Relaxed structures from a DFT study of an adlayer of NO on Ru/Si-terminated CsCl-type RuSi(110)

They can include metastable forms and reference structures, such as a clean host or a free molecule. Learned potentials proposed many of the starting structures, and made any amorphous part.

A slab (NORu32Si32), relaxed in rev-vdW-DF2 with the first 32 atoms held:
66
Lattice="10.1525 0 0 -3.3842 9.5719 0 0 0 22.5" pbc="T T F"
Ru 0.846 1.196 6
Si 3.384 1.196 6
Ru 5.922 1.196 6
Si 8.46 1.196 6
Si 0 3.59 6
Ru 2.538 3.59 6
Si 5.076 3.59 6
Ru 7.614 3.59 6
Ru -0.846 5.982 6
Si 1.692 5.982 6
Ru 4.23 5.982 6
Si 6.768 5.982 6
Si -1.692 8.375 6
Ru 0.846 8.375 6
Si 3.384 8.375 6
Ru 5.922 8.375 6
Si 0 0 8.072
Ru 2.538 0 8.072
Si 5.076 0 8.072
Ru 7.614 0 8.072
Ru -0.846 2.393 8.072
Si 1.692 2.393 8.072
Ru 4.23 2.393 8.072
Si 6.768 2.393 8.072
Si -1.692 4.786 8.072
Ru 0.846 4.786 8.072
Si 3.384 4.786 8.072
Ru 5.922 4.786 8.072
Ru -2.538 7.179 8.072
Si 0 7.179 8.072
Ru 2.538 7.179 8.072
Si 5.076 7.179 8.072
Ru 5.921 1.187 10.095
Ru 2.53 3.584 10.095
Ru 7.62 3.586 10.08
Ru -0.838 5.987 10.095
Ru 4.224 5.987 10.08
Ru 5.924 8.385 10.095
Ru 0.922 1.143 10.166
Si 3.406 1.228 10.16
Si 8.455 1.2 10.181
Si -0.005 3.593 10.181
Si 5.078 3.591 10.168
Si 1.698 5.979 10.181
Si 6.767 5.981 10.168
Si -1.714 8.344 10.16
Ru 0.77 8.429 10.167
Si 3.39 8.371 10.181
Ru 7.615 0 12.133
Ru -0.839 2.388 12.114
Ru 4.235 2.399 12.12
Ru 0.847 4.786 12.133
Ru 5.922 4.786 12.1
Ru 2.53 7.184 12.114
Ru 7.61 7.172 12.12
Si 5.125 0.019 12.222
Si 1.693 2.446 12.222
Si -0.001 7.127 12.222
Si 6.719 9.554 12.222
Si 6.793 2.413 12.3
Si 3.394 4.816 12.3
Si 8.45 4.756 12.3
Si 5.051 7.159 12.3
Ru 2.536 0.002 12.484
N -0.847 9.57 14.256
O -0.85 9.568 15.42

A slab (NORu32Si32), relaxed in rev-vdW-DF2 with the first 32 atoms held:
66
Lattice="10.1525 0 0 -3.3842 9.5719 0 0 0 22.5" pbc="T T F"
Ru 0.846 1.196 6
Si 3.384 1.196 6
Ru 5.922 1.196 6
Si 8.46 1.196 6
Si 0 3.59 6
Ru 2.538 3.59 6
Si 5.076 3.59 6
Ru 7.614 3.59 6
Ru -0.846 5.982 6
Si 1.692 5.982 6
Ru 4.23 5.982 6
Si 6.768 5.982 6
Si -1.692 8.375 6
Ru 0.846 8.375 6
Si 3.384 8.375 6
Ru 5.922 8.375 6
Si 0 0 8.072
Ru 2.538 0 8.072
Si 5.076 0 8.072
Ru 7.614 0 8.072
Ru -0.846 2.393 8.072
Si 1.692 2.393 8.072
Ru 4.23 2.393 8.072
Si 6.768 2.393 8.072
Si -1.692 4.786 8.072
Ru 0.846 4.786 8.072
Si 3.384 4.786 8.072
Ru 5.922 4.786 8.072
Ru -2.538 7.179 8.072
Si 0 7.179 8.072
Ru 2.538 7.179 8.072
Si 5.076 7.179 8.072
Ru 0.877 1.216 10.144
Ru 5.921 1.206 10.09
Ru 2.556 3.608 10.068
Ru 7.612 3.593 10.08
Ru -0.834 5.985 10.075
Ru 4.24 6 10.081
Ru 0.842 8.386 10.088
Ru 5.928 8.402 10.091
Si 3.394 1.18 10.199
Si 8.463 1.213 10.226
Si -0.008 3.587 10.182
Si 5.067 3.59 10.169
Si 1.708 5.982 10.164
Si 6.755 5.972 10.16
Si -1.692 8.373 10.199
Si 3.383 8.371 10.167
Ru 4.219 2.412 12.129
Ru 0.867 4.798 12.09
Ru 5.895 4.768 12.115
Ru 7.596 7.108 12.094
Ru 2.541 7.176 12.118
Ru 4.173 9.538 12.133
Ru 9.245 2.488 12.153
Si 0.005 7.164 12.226
Ru -0.853 9.509 12.19
Si 6.783 2.393 12.252
Si 1.765 2.481 12.283
Si 3.381 4.807 12.308
Si 8.439 4.774 12.257
Si 5.052 7.13 12.336
Si 1.62 9.552 12.271
Si 6.548 9.333 12.376
N 1.02 0.401 13.473
O 0.761 1.899 13.598

A slab (NORu32Si32), relaxed in rev-vdW-DF2 with the first 32 atoms held:
66
Lattice="10.1525 0 0 -3.3842 9.5719 0 0 0 22.5" pbc="T T F"
Ru 0.846 1.196 6
Si 3.384 1.196 6
Ru 5.922 1.196 6
Si 8.46 1.196 6
Si 0 3.59 6
Ru 2.538 3.59 6
Si 5.076 3.59 6
Ru 7.614 3.59 6
Ru -0.846 5.982 6
Si 1.692 5.982 6
Ru 4.23 5.982 6
Si 6.768 5.982 6
Si -1.692 8.375 6
Ru 0.846 8.375 6
Si 3.384 8.375 6
Ru 5.922 8.375 6
Si 0 0 8.072
Ru 2.538 0 8.072
Si 5.076 0 8.072
Ru 7.614 0 8.072
Ru -0.846 2.393 8.072
Si 1.692 2.393 8.072
Ru 4.23 2.393 8.072
Si 6.768 2.393 8.072
Si -1.692 4.786 8.072
Ru 0.846 4.786 8.072
Si 3.384 4.786 8.072
Ru 5.922 4.786 8.072
Ru -2.538 7.179 8.072
Si 0 7.179 8.072
Ru 2.538 7.179 8.072
Si 5.076 7.179 8.072
Ru 0.836 1.213 10.105
Ru 2.518 3.604 10.086
Ru 7.631 3.567 10.149
Ru -0.848 5.976 10.089
Ru 4.212 5.992 10.076
Ru 0.859 8.382 10.082
Ru 5.934 8.368 10.087
Si 3.377 1.198 10.162
Ru 5.948 1.208 10.165
Si 8.459 1.173 10.152
Si -0.002 3.586 10.201
Si 5.034 3.621 10.168
Si 1.687 5.982 10.179
Si 6.767 5.993 10.161
Si -1.679 8.37 10.181
Si 3.381 8.361 10.16
Ru 2.587 0 12.118
Ru 4.146 2.401 12.119
Ru 0.822 4.79 12.13
Ru 5.895 4.882 12.112
Ru -2.519 7.155 12.131
Ru 2.543 7.197 12.121
Ru -0.786 2.285 12.19
Si 3.37 4.795 12.245
Si 8.454 4.776 12.24
Si 0.011 7.185 12.239
Si -3.267 9.502 12.227
Ru 4.356 9.499 12.163
Si 5.115 0.019 12.254
Si 1.685 2.366 12.333
Si 6.5 2.606 12.259
Si 5.09 7.205 12.364
N 7.676 1.654 13.27
O 8.475 2.102 14.202

A slab (N4O4Ru32Si32), relaxed in rev-vdW-DF2 with the first 32 atoms held:
72
Lattice="10.1525 0 0 -3.3842 9.5719 0 0 0 22.5" pbc="T T F"
Ru 0.846 1.196 6
Si 3.384 1.196 6
Ru 5.922 1.196 6
Si 8.46 1.196 6
Si 0 3.59 6
Ru 2.538 3.59 6
Si 5.076 3.59 6
Ru 7.614 3.59 6
Ru -0.846 5.982 6
Si 1.692 5.982 6
Ru 4.23 5.982 6
Si 6.768 5.982 6
Si -1.692 8.375 6
Ru 0.846 8.375 6
Si 3.384 8.375 6
Ru 5.922 8.375 6
Si 0 0 8.072
Ru 2.538 0 8.072
Si 5.076 0 8.072
Ru 7.614 0 8.072
Ru -0.846 2.393 8.072
Si 1.692 2.393 8.072
Ru 4.23 2.393 8.072
Si 6.768 2.393 8.072
Si -1.692 4.786 8.072
Ru 0.846 4.786 8.072
Si 3.384 4.786 8.072
Ru 5.922 4.786 8.072
Ru -2.538 7.179 8.072
Si 0 7.179 8.072
Ru 2.538 7.179 8.072
Si 5.076 7.179 8.072
Si 3.393 1.209 10.143
Ru 5.922 1.196 10.09
Si 8.452 1.184 10.143
Si 0.008 3.602 10.143
Ru 2.538 3.59 10.09
Si 5.068 3.577 10.143
Ru -0.846 5.982 10.09
Si 1.683 5.971 10.143
Si 6.777 5.995 10.143
Si -1.701 8.363 10.144
Si 3.393 8.388 10.143
Ru 5.922 8.376 10.09
Ru 0.846 1.197 10.224
Ru 7.614 3.59 10.225
Ru 4.23 5.983 10.224
Ru 0.846 8.376 10.225
Ru 7.614 0 12.095
Ru 4.23 2.393 12.095
Ru 0.846 4.786 12.095
Ru -2.538 7.179 12.095
Si 5.129 0.075 12.204
Si 6.716 2.319 12.204
Si 1.745 2.468 12.203
Si 3.331 4.712 12.203
Si -1.64 4.861 12.204
Si -0.053 7.105 12.204
Si 5.129 7.254 12.204
Si 6.715 9.498 12.204
Ru 2.538 0.001 12.492
Ru -0.847 2.394 12.492
Ru 5.921 4.786 12.493
Ru 2.537 7.179 12.493
N 2.542 0.005 14.264
N -0.844 2.401 14.264
N 5.92 4.782 14.264
N 2.533 7.176 14.264
O 2.547 0.012 15.431
O -0.841 2.41 15.43
O 5.917 4.775 15.431
O 2.526 7.171 15.431

A slab (N4O4Ru32Si32), relaxed in rev-vdW-DF2 with the first 32 atoms held:
72
Lattice="10.1525 0 0 -3.3842 9.5719 0 0 0 22.5" pbc="T T F"
Ru 0.846 1.196 6
Si 3.384 1.196 6
Ru 5.922 1.196 6
Si 8.46 1.196 6
Si 0 3.59 6
Ru 2.538 3.59 6
Si 5.076 3.59 6
Ru 7.614 3.59 6
Ru -0.846 5.982 6
Si 1.692 5.982 6
Ru 4.23 5.982 6
Si 6.768 5.982 6
Si -1.692 8.375 6
Ru 0.846 8.375 6
Si 3.384 8.375 6
Ru 5.922 8.375 6
Si 0 0 8.072
Ru 2.538 0 8.072
Si 5.076 0 8.072
Ru 7.614 0 8.072
Ru -0.846 2.393 8.072
Si 1.692 2.393 8.072
Ru 4.23 2.393 8.072
Si 6.768 2.393 8.072
Si -1.692 4.786 8.072
Ru 0.846 4.786 8.072
Si 3.384 4.786 8.072
Ru 5.922 4.786 8.072
Ru -2.538 7.179 8.072
Si 0 7.179 8.072
Ru 2.538 7.179 8.072
Si 5.076 7.179 8.072
Si -0.014 3.572 10.142
Si 5.082 3.607 10.139
Ru 7.603 3.597 10.08
Ru -0.751 5.928 10.138
Si 1.718 6.003 10.141
Ru 4.237 5.996 10.09
Si 6.752 5.967 10.116
Ru 0.848 8.381 10.083
Si 3.372 8.368 10.133
Ru 5.844 8.447 10.145
Ru 0.865 1.206 10.17
Si 3.375 1.156 10.175
Ru 5.911 1.203 10.223
Si 8.484 1.24 10.183
Ru 2.559 3.595 10.194
Si -1.688 8.368 10.162
Ru 7.579 7.098 12.029
Ru 9.248 2.534 12.139
Ru 5.892 4.768 12.107
Ru 2.571 7.214 12.097
Si 1.705 2.384 12.224
Si 6.818 2.496 12.166
Si 3.433 4.869 12.183
Si -0.012 7.185 12.2
Ru -0.858 9.489 12.165
Si 1.565 9.477 12.181
Si 8.4 4.804 12.273
Si 5.091 7.138 12.295
Si 6.662 9.337 12.336
Ru 0.893 4.804 12.407
Ru 7.629 0.065 12.453
Ru 4.176 2.373 12.466
N 1.019 0.384 13.557
O 0.791 1.892 13.624
N 7.62 0.207 14.229
N 4.106 2.296 14.242
N 0.884 4.75 14.19
O 7.704 0.334 15.383
O 3.958 2.207 15.393
O 0.884 4.763 15.352

A slab (N4O4Ru32Si32), relaxed in rev-vdW-DF2 with the first 32 atoms held:
72
Lattice="10.1525 0 0 -3.3842 9.5719 0 0 0 22.5" pbc="T T F"
Ru 0.846 1.196 6
Si 3.384 1.196 6
Ru 5.922 1.196 6
Si 8.46 1.196 6
Si 0 3.59 6
Ru 2.538 3.59 6
Si 5.076 3.59 6
Ru 7.614 3.59 6
Ru -0.846 5.982 6
Si 1.692 5.982 6
Ru 4.23 5.982 6
Si 6.768 5.982 6
Si -1.692 8.375 6
Ru 0.846 8.375 6
Si 3.384 8.375 6
Ru 5.922 8.375 6
Si 0 0 8.072
Ru 2.538 0 8.072
Si 5.076 0 8.072
Ru 7.614 0 8.072
Ru -0.846 2.393 8.072
Si 1.692 2.393 8.072
Ru 4.23 2.393 8.072
Si 6.768 2.393 8.072
Si -1.692 4.786 8.072
Ru 0.846 4.786 8.072
Si 3.384 4.786 8.072
Ru 5.922 4.786 8.072
Ru -2.538 7.179 8.072
Si 0 7.179 8.072
Ru 2.538 7.179 8.072
Si 5.076 7.179 8.072
Ru 0.873 1.238 10.098
Si -0.025 3.56 10.147
Si 5.063 3.588 10.128
Ru 7.538 3.625 10.145
Ru -0.765 5.911 10.14
Si 1.716 6.001 10.143
Si 6.782 6.005 10.104
Ru 0.836 8.363 10.087
Si 3.385 8.392 10.15
Ru 5.914 8.376 10.069
Si 3.364 1.139 10.174
Ru 5.833 1.244 10.175
Si 8.492 1.193 10.219
Ru 2.545 3.609 10.185
Ru 4.299 5.939 10.15
Si -1.715 8.382 10.188
Ru 7.604 0.005 12.118
Ru 9.242 2.512 12.136
Ru 7.593 7.09 12.066
Ru 2.564 7.176 12.091
Si 1.657 2.359 12.19
Si 6.809 2.356 12.21
Si 3.376 4.844 12.163
Si 8.451 4.781 12.184
Si 0.003 7.187 12.216
Ru -0.872 9.48 12.156
Si 1.628 9.485 12.222
Si 5.047 7.192 12.266
Ru 4.124 2.376 12.443
Ru 0.875 4.79 12.432
Ru 5.872 4.735 12.465
Si 6.488 9.144 12.721
N 1.029 0.368 13.57
O 0.745 1.858 13.594
N 3.99 2.238 14.217
N 0.861 4.712 14.21
N 5.91 4.759 14.245
O 3.788 2.111 15.356
O 0.87 4.683 15.373
O 5.902 4.726 15.41

A slab (N6O6Ru32Si32), relaxed in rev-vdW-DF2 with the first 32 atoms held:
76
Lattice="10.1525 0 0 -3.3842 9.5719 0 0 0 22.5" pbc="T T F"
Ru 0.846 1.196 6
Si 3.384 1.196 6
Ru 5.922 1.196 6
Si 8.46 1.196 6
Si 0 3.59 6
Ru 2.538 3.59 6
Si 5.076 3.59 6
Ru 7.614 3.59 6
Ru -0.846 5.982 6
Si 1.692 5.982 6
Ru 4.23 5.982 6
Si 6.768 5.982 6
Si -1.692 8.375 6
Ru 0.846 8.375 6
Si 3.384 8.375 6
Ru 5.922 8.375 6
Si 0 0 8.072
Ru 2.538 0 8.072
Si 5.076 0 8.072
Ru 7.614 0 8.072
Ru -0.846 2.393 8.072
Si 1.692 2.393 8.072
Ru 4.23 2.393 8.072
Si 6.768 2.393 8.072
Si -1.692 4.786 8.072
Ru 0.846 4.786 8.072
Si 3.384 4.786 8.072
Ru 5.922 4.786 8.072
Ru -2.538 7.179 8.072
Si 0 7.179 8.072
Ru 2.538 7.179 8.072
Si 5.076 7.179 8.072
Ru 0.858 1.178 10.148
Ru 5.835 1.244 10.139
Si -0.03 3.531 10.148
Si 5.073 3.609 10.133
Si 1.682 5.962 10.116
Ru 4.17 6.054 10.139
Ru 0.917 8.329 10.129
Si -1.669 8.381 10.145
Si 3.393 8.399 10.096
Si 3.37 1.146 10.155
Si 8.461 1.188 10.173
Ru 2.541 3.601 10.164
Ru 7.598 3.574 10.166
Ru -0.841 5.969 10.175
Si 6.728 5.952 10.165
Ru 5.997 8.326 10.158
Ru 5.766 4.799 12.115
Si 0.045 7.2 12.149
Ru -0.82 9.462 12.135
Ru 4.147 9.504 12.072
Si 5.011 0.012 12.214
Si 1.717 2.346 12.203
Si 6.806 2.259 12.246
Ru -0.854 2.433 12.157
Si 8.404 4.846 12.201
Si 3.373 4.855 12.163
Si 5.091 7.157 12.233
Si 9.927 0.005 12.263
Ru 0.855 4.745 12.343
Ru 4.14 2.398 12.377
Ru -2.486 7.101 12.388
Ru 2.488 7.178 12.46
N 1.035 0.319 13.498
O 0.862 1.844 13.633
O 6.829 3.372 13.59
N 8.342 3.692 13.551
N 0.766 4.633 14.139
N 4.155 2.386 14.167
N -2.518 7.144 14.179
N 2.541 7.22 14.241
O 4.033 2.338 15.321
O 0.808 4.606 15.297
O 7.655 7.032 15.334
O 2.525 7.264 15.406

A slab (N6O6Ru32Si32), relaxed in rev-vdW-DF2 with the first 32 atoms held:
76
Lattice="10.1525 0 0 -3.3842 9.5719 0 0 0 22.5" pbc="T T F"
Ru 0.846 1.196 6
Si 3.384 1.196 6
Ru 5.922 1.196 6
Si 8.46 1.196 6
Si 0 3.59 6
Ru 2.538 3.59 6
Si 5.076 3.59 6
Ru 7.614 3.59 6
Ru -0.846 5.982 6
Si 1.692 5.982 6
Ru 4.23 5.982 6
Si 6.768 5.982 6
Si -1.692 8.375 6
Ru 0.846 8.375 6
Si 3.384 8.375 6
Ru 5.922 8.375 6
Si 0 0 8.072
Ru 2.538 0 8.072
Si 5.076 0 8.072
Ru 7.614 0 8.072
Ru -0.846 2.393 8.072
Si 1.692 2.393 8.072
Ru 4.23 2.393 8.072
Si 6.768 2.393 8.072
Si -1.692 4.786 8.072
Ru 0.846 4.786 8.072
Si 3.384 4.786 8.072
Ru 5.922 4.786 8.072
Ru -2.538 7.179 8.072
Si 0 7.179 8.072
Ru 2.538 7.179 8.072
Si 5.076 7.179 8.072
Si -0.008 3.577 10.117
Si 5.077 3.592 10.094
Ru 7.61 3.593 10.074
Si 1.684 5.964 10.117
Ru 4.165 6.043 10.126
Si 6.749 5.966 10.137
Ru 0.911 8.341 10.121
Si -1.673 8.382 10.134
Si 3.391 8.393 10.117
Ru 0.858 1.192 10.169
Si 3.382 1.154 10.162
Ru 5.916 1.205 10.217
Si 8.477 1.244 10.172
Ru 2.561 3.587 10.185
Ru -0.846 5.981 10.2
Ru 5.927 8.373 10.215
Ru 5.837 4.733 12.042
Ru -0.846 2.553 12.116
Ru -0.844 9.456 12.127
Si 1.743 2.37 12.216
Si 6.851 2.51 12.213
Si 8.302 4.716 12.217
Si 3.42 4.796 12.185
Si 5.09 7.069 12.175
Si 0.039 7.208 12.17
Si 1.573 9.524 12.168
Si 6.69 9.569 12.217
Ru 7.639 0.106 12.425
Ru 0.93 4.827 12.37
Ru 7.641 7.091 12.432
Ru 2.595 7.246 12.431
Ru 4.178 2.331 12.464
N 1.02 0.379 13.571
O 0.852 1.902 13.638
N 7.736 0.236 14.211
N 4.095 2.214 14.239
N 0.797 4.717 14.158
N -2.506 7.18 14.218
N 2.625 7.234 14.219
O 7.906 0.428 15.348
O 0.772 4.689 15.322
O 3.923 2.037 15.377
O -2.473 7.124 15.377
O 2.7 7.228 15.386

A slab (N6O6Ru32Si32), relaxed in rev-vdW-DF2 with the first 32 atoms held:
76
Lattice="10.1525 0 0 -3.3842 9.5719 0 0 0 22.5" pbc="T T F"
Ru 0.846 1.196 6
Si 3.384 1.196 6
Ru 5.922 1.196 6
Si 8.46 1.196 6
Si 0 3.59 6
Ru 2.538 3.59 6
Si 5.076 3.59 6
Ru 7.614 3.59 6
Ru -0.846 5.982 6
Si 1.692 5.982 6
Ru 4.23 5.982 6
Si 6.768 5.982 6
Si -1.692 8.375 6
Ru 0.846 8.375 6
Si 3.384 8.375 6
Ru 5.922 8.375 6
Si 0 0 8.072
Ru 2.538 0 8.072
Si 5.076 0 8.072
Ru 7.614 0 8.072
Ru -0.846 2.393 8.072
Si 1.692 2.393 8.072
Ru 4.23 2.393 8.072
Si 6.768 2.393 8.072
Si -1.692 4.786 8.072
Ru 0.846 4.786 8.072
Si 3.384 4.786 8.072
Ru 5.922 4.786 8.072
Ru -2.538 7.179 8.072
Si 0 7.179 8.072
Ru 2.538 7.179 8.072
Si 5.076 7.179 8.072
Ru 2.622 3.54 10.112
Si 5.087 3.599 10.127
Ru -0.93 6.034 10.125
Si 1.684 5.963 10.066
Ru 4.157 6.032 10.134
Ru 0.909 8.313 10.13
Si -1.682 8.391 10.145
Si 3.385 8.383 10.121
Si 3.38 1.137 10.163
Ru 0.866 1.193 10.151
Ru 5.924 1.179 10.196
Si 8.495 1.245 10.166
Si 0.001 3.588 10.155
Ru 7.604 3.587 10.153
Si 6.723 5.949 10.173
Ru 5.905 8.39 10.215
Ru 0.924 4.882 12.015
Ru -0.804 2.508 12.15
Ru 5.742 4.773 12.114
Ru -0.835 9.435 12.136
Si 10.063 0.092 12.202
Si 6.824 2.423 12.206
Si 1.754 2.52 12.225
Si 5.029 7.087 12.163
Si -0.002 7.164 12.242
Si 1.58 9.508 12.156
Si 3.355 4.775 12.262
Si -1.553 4.962 12.279
Ru 7.622 0.095 12.449
Ru 4.209 2.303 12.382
Ru 7.538 7.132 12.387
Ru 2.565 7.257 12.464
N 1.06 0.405 13.529
O 0.918 1.945 13.631
O 6.906 3.45 13.612
N 8.414 3.765 13.562
N 7.725 0.286 14.225
N 4.2 2.252 14.171
N 2.561 7.228 14.247
N 7.471 7.166 14.177
O 4.106 2.148 15.324
O 7.422 7.072 15.332
O 7.845 0.534 15.353
O 2.582 7.308 15.411

A slab (N8O8Ru32Si32), relaxed in rev-vdW-DF2 with the first 32 atoms held:
80
Lattice="10.1525 0 0 -3.3842 9.5719 0 0 0 22.5" pbc="T T F"
Ru 0.846 1.196 6
Si 3.384 1.196 6
Ru 5.922 1.196 6
Si 8.46 1.196 6
Si 0 3.59 6
Ru 2.538 3.59 6
Si 5.076 3.59 6
Ru 7.614 3.59 6
Ru -0.846 5.982 6
Si 1.692 5.982 6
Ru 4.23 5.982 6
Si 6.768 5.982 6
Si -1.692 8.375 6
Ru 0.846 8.375 6
Si 3.384 8.375 6
Ru 5.922 8.375 6
Si 0 0 8.072
Ru 2.538 0 8.072
Si 5.076 0 8.072
Ru 7.614 0 8.072
Ru -0.846 2.393 8.072
Si 1.692 2.393 8.072
Ru 4.23 2.393 8.072
Si 6.768 2.393 8.072
Si -1.692 4.786 8.072
Ru 0.846 4.786 8.072
Si 3.384 4.786 8.072
Ru 5.922 4.786 8.072
Ru -2.538 7.179 8.072
Si 0 7.179 8.072
Ru 2.538 7.179 8.072
Si 5.076 7.179 8.072
Si 3.389 1.149 10.136
Ru 0.864 1.179 10.133
Si -0.022 3.57 10.124
Si 5.072 3.604 10.121
Si 1.67 5.968 10.103
Ru 4.202 6.008 10.135
Si 6.758 5.992 10.124
Ru 0.918 8.334 10.12
Si -1.663 8.392 10.12
Si 3.386 8.395 10.095
Ru 5.921 1.204 10.225
Si 8.485 1.239 10.158
Ru 2.542 3.586 10.158
Ru -0.86 5.979 10.197
Ru 5.926 8.389 10.169
Ru 7.545 3.625 10.253
Ru -0.788 2.469 12.122
Si 3.308 4.8 12.098
Si 5.056 7.233 12.093
Ru -0.817 9.478 12.107
Si 10.093 0.048 12.196
Si 1.743 2.359 12.178
Si 0.04 7.218 12.162
Si 1.579 9.515 12.177
Si 6.772 2.389 12.279
Ru 0.854 4.804 12.34
Si 8.344 4.821 12.3
Ru 7.669 0.004 12.394
Ru 4.187 2.414 12.381
Ru 5.69 4.959 12.398
Ru 2.573 7.188 12.418
Ru 7.602 7.153 12.357
N 1.067 0.371 13.55
O 0.917 1.896 13.634
N 8.449 3.575 13.611
O 7.172 2.912 13.876
N 0.778 4.678 14.142
N 7.779 0.15 14.186
N 4.133 2.305 14.174
N 5.561 5.045 14.191
N 2.573 7.207 14.208
N -2.487 7.252 14.158
O 7.988 0.255 15.321
O 4.005 2.201 15.324
O 0.837 4.65 15.3
O 5.259 5.258 15.298
O -2.414 7.163 15.314
O 2.56 7.233 15.378

A slab (N8O8Ru32Si32), relaxed in rev-vdW-DF2 with the first 32 atoms held:
80
Lattice="10.1525 0 0 -3.3842 9.5719 0 0 0 22.5" pbc="T T F"
Ru 0.846 1.196 6
Si 3.384 1.196 6
Ru 5.922 1.196 6
Si 8.46 1.196 6
Si 0 3.59 6
Ru 2.538 3.59 6
Si 5.076 3.59 6
Ru 7.614 3.59 6
Ru -0.846 5.982 6
Si 1.692 5.982 6
Ru 4.23 5.982 6
Si 6.768 5.982 6
Si -1.692 8.375 6
Ru 0.846 8.375 6
Si 3.384 8.375 6
Ru 5.922 8.375 6
Si 0 0 8.072
Ru 2.538 0 8.072
Si 5.076 0 8.072
Ru 7.614 0 8.072
Ru -0.846 2.393 8.072
Si 1.692 2.393 8.072
Ru 4.23 2.393 8.072
Si 6.768 2.393 8.072
Si -1.692 4.786 8.072
Ru 0.846 4.786 8.072
Si 3.384 4.786 8.072
Ru 5.922 4.786 8.072
Ru -2.538 7.179 8.072
Si 0 7.179 8.072
Ru 2.538 7.179 8.072
Si 5.076 7.179 8.072
Si 3.384 1.145 10.145
Ru 0.826 1.196 10.111
Si -0.015 3.571 10.118
Ru 2.556 3.59 10.147
Si 5.085 3.584 10.101
Ru 7.617 3.59 10.137
Si 1.703 5.977 10.117
Ru 4.208 6.015 10.091
Si 6.752 5.96 10.127
Si -1.68 8.41 10.141
Si 3.382 8.376 10.125
Ru 5.923 1.188 10.187
Si 8.48 1.238 10.152
Ru -0.848 5.999 10.173
Ru 0.918 8.333 10.233
Ru 5.91 8.389 10.194
Ru -0.814 2.52 12.127
Ru 5.816 4.744 12.078
Si 3.426 4.8 12.145
Si 5.147 7.045 12.128
Ru -0.881 9.569 12.115
Si 10.087 0.087 12.169
Si 1.734 2.366 12.181
Si 6.812 2.387 12.193
Si 8.411 4.907 12.185
Ru 4.171 2.366 12.334
Ru 0.928 4.834 12.287
Si -0.001 7.171 12.289
Si 1.659 9.514 12.333
Ru 7.625 0.125 12.414
Ru 2.806 7.168 12.388
Ru 7.601 7.168 12.36
N 8.395 3.766 13.547
N 0.976 0.447 13.572
O 0.832 1.975 13.621
O 6.89 3.415 13.605
N 0.475 9.133 13.672
O 0.337 7.709 13.899
N 4.169 2.348 14.134
N 0.853 4.752 14.095
N 7.789 0.272 14.198
N 2.9 7.133 14.18
N -2.527 7.258 14.157
O 7.938 0.548 15.315
O 4.065 2.36 15.285
O 0.91 4.793 15.25
O 3.155 7.1 15.316
O -2.491 7.198 15.309

A slab (N8O8Ru32Si32), relaxed in rev-vdW-DF2 with the first 32 atoms held:
80
Lattice="10.1525 0 0 -3.3842 9.5719 0 0 0 22.5" pbc="T T F"
Ru 0.846 1.196 6
Si 3.384 1.196 6
Ru 5.922 1.196 6
Si 8.46 1.196 6
Si 0 3.59 6
Ru 2.538 3.59 6
Si 5.076 3.59 6
Ru 7.614 3.59 6
Ru -0.846 5.982 6
Si 1.692 5.982 6
Ru 4.23 5.982 6
Si 6.768 5.982 6
Si -1.692 8.375 6
Ru 0.846 8.375 6
Si 3.384 8.375 6
Ru 5.922 8.375 6
Si 0 0 8.072
Ru 2.538 0 8.072
Si 5.076 0 8.072
Ru 7.614 0 8.072
Ru -0.846 2.393 8.072
Si 1.692 2.393 8.072
Ru 4.23 2.393 8.072
Si 6.768 2.393 8.072
Si -1.692 4.786 8.072
Ru 0.846 4.786 8.072
Si 3.384 4.786 8.072
Ru 5.922 4.786 8.072
Ru -2.538 7.179 8.072
Si 0 7.179 8.072
Ru 2.538 7.179 8.072
Si 5.076 7.179 8.072
Ru 0.836 1.179 10.113
Si 3.377 1.158 10.129
Si -0.025 3.574 10.125
Ru 2.544 3.592 10.146
Si 5.074 3.6 10.125
Ru -0.859 5.984 10.148
Si 1.689 5.993 10.103
Ru 4.268 5.969 10.09
Si 6.772 5.987 10.127
Ru 0.872 8.39 10.129
Si 3.369 8.353 10.127
Ru 5.942 1.211 10.212
Si 8.482 1.228 10.153
Ru 7.556 3.622 10.233
Si -1.661 8.418 10.151
Ru 5.923 8.376 10.199
Ru 2.582 0.019 12.127
Ru -0.809 2.448 12.116
Si 3.361 4.839 12.143
Ru 2.553 7.089 12.078
Si 4.936 7.193 12.134
Si 10.131 0.052 12.184
Si 1.741 2.374 12.171
Si 0.002 7.164 12.199
Si 1.748 9.568 12.201
Si 6.81 2.379 12.283
Ru 4.197 2.481 12.343
Ru 0.822 4.774 12.273
Si 8.388 4.817 12.316
Ru 5.798 5.01 12.388
Ru -2.41 7.186 12.363
Ru 4.254 9.55 12.425
N 1.047 0.434 13.569
O 0.871 1.951 13.618
N 8.46 3.558 13.618
O 0.92 7.624 13.617
N 0.722 9.14 13.598
O 7.177 2.911 13.886
N 4.162 2.367 14.143
N 0.827 4.757 14.078
N 7.708 0.049 14.212
N 5.718 5.099 14.18
N -2.346 7.344 14.161
O 0.873 4.79 15.233
O 4.072 2.384 15.296
O 5.557 5.328 15.31
O -2.108 7.345 15.295
O 7.775 0.097 15.365
